Relaxed structures from a DFT study of an ordered alloy with Sc on 1 of 2 Ga sites in GaN (P63mc); wurtzite structure, neutral GaScN2 cell of symmetry P3m1, Sc fills whole (0001) planes, in shear on (10-10) along [-12-10]

They can include metastable forms, forms that only their symmetry keeps from distorting, and reference structures, such as a clean host or a free molecule. Many lattices were held, and may come from another functional.

The crystal with its guest (GaScN2), relaxed in r2SCAN with the lattice free:
{"group": "P3m1", "cell": {"a": 3.367, "c": 5.256}, "sites": [["Ga", "1a", 0, 0, 0.5002], ["N", "1a", 0, 0, 0.8703], ["N", "1c", "2/3", "1/3", 0.3956], ["Sc", "1c", "2/3", "1/3", 0.988]]}

The crystal with its guest (1 Ga, 2 N and 1 Sc atoms), relaxed in r2SCAN with its shear strain held at 1.4% and its other strains free:
4
Lattice="-1.6423 0.0001 2.917 3.3663 0 0 -0.0027 5.2554 0" pbc="T T T"
N 1.7 2.079 0.972
Sc 1.698 5.192 0.972
Ga 0.024 2.629 1.945
N 0.017 4.574 1.945

The crystal with its guest (1 Ga, 2 N and 1 Sc atoms), relaxed in r2SCAN with its shear strain held at 3.5% and its other strains free:
4
Lattice="-1.5792 0.001 2.9207 3.3624 0 0 -0.0077 5.253 0" pbc="T T T"
N 1.724 2.079 0.972
Sc 1.718 5.189 0.972
Ga 0.06 2.628 1.948
N 0.043 4.573 1.95

The crystal with its guest (1 Ga, 2 N and 1 Sc atoms), relaxed in r2SCAN with its shear strain held at 7% and its other strains free:
4
Lattice="-1.4713 0.0029 2.9335 3.3509 0 0 -0.0142 5.2422 0" pbc="T T T"
N 1.762 2.076 0.971
Sc 1.75 5.176 0.971
Ga 0.122 2.623 1.959
N 0.086 4.567 1.966

The crystal with its guest (1 Ga, 2 N and 1 Sc atoms), relaxed in r2SCAN with its shear strain held at 10.5% and its other strains free:
4
Lattice="-1.3604 0.0044 2.9538 3.3332 0 0 -0.0203 5.2209 0" pbc="T T T"
N 1.797 2.07 0.969
Sc 1.781 5.15 0.971
Ga 0.183 2.613 1.975
N 0.129 4.555 1.992

The crystal with its guest (1 Ga, 2 N and 1 Sc atoms), relaxed in r2SCAN with its shear strain held at 14% and its other strains free:
4
Lattice="-1.2472 0.0075 2.9788 3.3109 0 0 -0.0264 5.19 0" pbc="T T T"
N 1.831 2.062 0.967
Sc 1.809 5.112 0.97
Ga 0.245 2.596 1.995
N 0.17 4.537 2.025

The crystal with its guest (1 Ga, 2 N and 1 Sc atoms), relaxed in r2SCAN with its shear strain held at 21% and its other strains free:
4
Lattice="-1.0187 0.0094 3.0337 3.2622 0 0 -0.0212 5.0889 0" pbc="T T T"
N 1.907 2.037 0.956
Sc 1.884 4.986 0.965
Ga 0.374 2.537 2.041
N 0.263 4.474 2.104

The crystal with its guest (1 Ga, 2 N and 1 Sc atoms), relaxed in r2SCAN with its shear strain held at 17.5% and its other strains free:
4
Lattice="-1.133 0.0095 3.0064 3.2867 0 0 -0.0247 5.1449 0" pbc="T T T"
N 1.868 2.051 0.962
Sc 1.845 5.056 0.968
Ga 0.309 2.571 2.019
N 0.217 4.51 2.063

The crystal with its guest (1 Ga, 2 N and 1 Sc atoms), relaxed in r2SCAN with its shear strain held at 24.5% and its other strains free:
4
Lattice="-0.9039 0.006 3.06 3.2366 0 0 -0.0121 5.0186 0" pbc="T T T"
N 1.949 2.02 0.949
Sc 1.932 4.896 0.958
Ga 0.437 2.491 2.066
N 0.315 4.427 2.147

The crystal with its guest (GaScN2), relaxed in PBEsol with the lattice free:
{"group": "P3m1", "cell": {"a": 3.359, "c": 5.226}, "sites": [["Ga", "1c", "2/3", "1/3", 0.4991], ["N", "1b", "1/3", "2/3", 0.3956], ["N", "1c", "2/3", "1/3", 0.8717], ["Sc", "1b", "1/3", "2/3", 0.9876]]}

The crystal with its guest (1 Ga, 2 N and 1 Sc atoms), relaxed in PBEsol with its shear strain held at 1.4% and its other strains free:
4
Lattice="-1.6386 0.0001 2.9103 3.3587 0 0 -0.0035 5.2255 0" pbc="T T T"
N 1.696 2.067 0.97
Sc 1.694 5.161 0.97
Ga 0.024 2.608 1.94
N 0.016 4.555 1.941

The crystal with its guest (1 Ga, 2 N and 1 Sc atoms), relaxed in PBEsol with its shear strain held at 3.5% and its other strains free:
4
Lattice="-1.5758 0.001 2.9141 3.3552 0 0 -0.0085 5.2226 0" pbc="T T T"
N 1.72 2.066 0.969
Sc 1.714 5.157 0.97
Ga 0.059 2.607 1.943
N 0.042 4.554 1.946

The crystal with its guest (1 Ga, 2 N and 1 Sc atoms), relaxed in PBEsol with its shear strain held at 7% and its other strains free:
4
Lattice="-1.4679 0.0029 2.9278 3.3432 0 0 -0.017 5.2103 0" pbc="T T T"
N 1.758 2.063 0.968
Sc 1.744 5.142 0.97
Ga 0.119 2.602 1.954
N 0.083 4.548 1.963

The crystal with its guest (1 Ga, 2 N and 1 Sc atoms), relaxed in PBEsol with its shear strain held at 10.5% and its other strains free:
4
Lattice="-1.3572 0.0059 2.949 3.3253 0 0 -0.0244 5.1862 0" pbc="T T T"
N 1.793 2.058 0.967
Sc 1.773 5.113 0.97
Ga 0.179 2.59 1.971
N 0.124 4.534 1.99

The crystal with its guest (1 Ga, 2 N and 1 Sc atoms), relaxed in PBEsol with its shear strain held at 14% and its other strains free:
4
Lattice="-1.2445 0.0095 2.9746 3.3037 0 0 -0.0296 5.1511 0" pbc="T T T"
N 1.828 2.049 0.964
Sc 1.803 5.07 0.969
Ga 0.24 2.571 1.992
N 0.166 4.514 2.024

The crystal with its guest (1 Ga, 2 N and 1 Sc atoms), relaxed in PBEsol with its shear strain held at 21% and its other strains free:
4
Lattice="-1.0174 0.0109 3.0318 3.2567 0 0 -0.0251 5.0349 0" pbc="T T T"
N 1.907 2.022 0.954
Sc 1.878 4.924 0.965
Ga 0.367 2.501 2.04
N 0.258 4.441 2.105

The crystal with its guest (1 Ga, 2 N and 1 Sc atoms), relaxed in PBEsol with its shear strain held at 19.25% and its other strains free:
4
Lattice="-1.074 0.0114 3.0172 3.2681 0 0 -0.0284 5.0723 0" pbc="T T T"
N 1.885 2.03 0.957
Sc 1.856 4.971 0.967
Ga 0.335 2.525 2.027
N 0.234 4.465 2.084

The crystal with its guest (1 Ga, 2 N and 1 Sc atoms), relaxed in PBEsol with its shear strain held at 17.5% and its other strains free:
4
Lattice="-1.1308 0.0111 3.0029 3.2798 0 0 -0.0298 5.1023 0" pbc="T T T"
N 1.866 2.038 0.96
Sc 1.837 5.009 0.968
Ga 0.303 2.543 2.015
N 0.21 4.484 2.063

The crystal with its guest (GaScN2), relaxed in RPBE with the lattice free:
{"group": "P3m1", "cell": {"a": 3.413, "c": 5.355}, "sites": [["Ga", "1a", 0, 0, 0.5011], ["N", "1a", 0, 0, 0.8715], ["N", "1c", "2/3", "1/3", 0.3928], ["Sc", "1c", "2/3", "1/3", 0.9885]]}

The crystal with its guest (1 Ga, 2 N and 1 Sc atoms), relaxed in RPBE with its shear strain held at 1.4% and its other strains free:
4
Lattice="-1.6646 0.0001 2.9564 3.412 0 0 -0.0024 5.355 0" pbc="T T T"
N 1.723 2.104 0.985
Sc 1.721 5.294 0.985
Ga 0.026 2.684 1.971
N 0.018 4.667 1.971

The crystal with its guest (1 Ga, 2 N and 1 Sc atoms), relaxed in RPBE with its shear strain held at 3.5% and its other strains free:
4
Lattice="-1.6009 0.0008 2.96 3.4086 0 0 -0.0065 5.3527 0" pbc="T T T"
N 1.747 2.103 0.985
Sc 1.742 5.291 0.985
Ga 0.063 2.683 1.974
N 0.045 4.666 1.976

The crystal with its guest (1 Ga, 2 N and 1 Sc atoms), relaxed in RPBE with its shear strain held at 7% and its other strains free:
4
Lattice="-1.4917 0.0024 2.9728 3.3972 0 0 -0.0134 5.3426 0" pbc="T T T"
N 1.784 2.1 0.984
Sc 1.775 5.279 0.985
Ga 0.126 2.679 1.984
N 0.089 4.661 1.992

The crystal with its guest (1 Ga, 2 N and 1 Sc atoms), relaxed in RPBE with its shear strain held at 10.5% and its other strains free:
4
Lattice="-1.3795 0.0042 2.992 3.3796 0 0 -0.0177 5.326 0" pbc="T T T"
N 1.82 2.095 0.983
Sc 1.806 5.259 0.985
Ga 0.191 2.671 1.999
N 0.134 4.651 2.017

The crystal with its guest (1 Ga, 2 N and 1 Sc atoms), relaxed in RPBE with its shear strain held at 14% and its other strains free:
4
Lattice="-1.265 0.0063 3.0155 3.3576 0 0 -0.0205 5.3022 0" pbc="T T T"
N 1.855 2.088 0.98
Sc 1.838 5.23 0.984
Ga 0.256 2.66 2.018
N 0.18 4.638 2.049

The crystal with its guest (1 Ga, 2 N and 1 Sc atoms), relaxed in RPBE with its shear strain held at 17.5% and its other strains free:
4
Lattice="-1.1492 0.0082 3.0405 3.3328 0 0 -0.0212 5.2704 0" pbc="T T T"
N 1.89 2.078 0.976
Sc 1.871 5.191 0.982
Ga 0.32 2.644 2.039
N 0.227 4.619 2.084

The crystal with its guest (1 Ga, 2 N and 1 Sc atoms), relaxed in RPBE with its shear strain held at 24.5% and its other strains free:
4
Lattice="-0.915 0.0055 3.0883 3.2783 0 0 -0.0089 5.1792 0" pbc="T T T"
N 1.968 2.052 0.961
Sc 1.954 5.075 0.971
Ga 0.453 2.589 2.083
N 0.327 4.559 2.162

The crystal with its guest (1 Ga, 2 N and 1 Sc atoms), relaxed in RPBE with its shear strain held at 22.75% and its other strains free:
4
Lattice="-0.9736 0.0074 3.0778 3.2919 0 0 -0.0137 5.2057 0" pbc="T T T"
N 1.947 2.059 0.966
Sc 1.931 5.109 0.975
Ga 0.42 2.606 2.073
N 0.301 4.577 2.143

The crystal with its guest (1 Ga, 2 N and 1 Sc atoms), relaxed in RPBE with its shear strain held at 21% and its other strains free:
4
Lattice="-1.0323 0.008 3.0656 3.3059 0 0 -0.0168 5.2285 0" pbc="T T T"
N 1.928 2.066 0.969
Sc 1.91 5.138 0.977
Ga 0.387 2.62 2.062
N 0.276 4.592 2.123
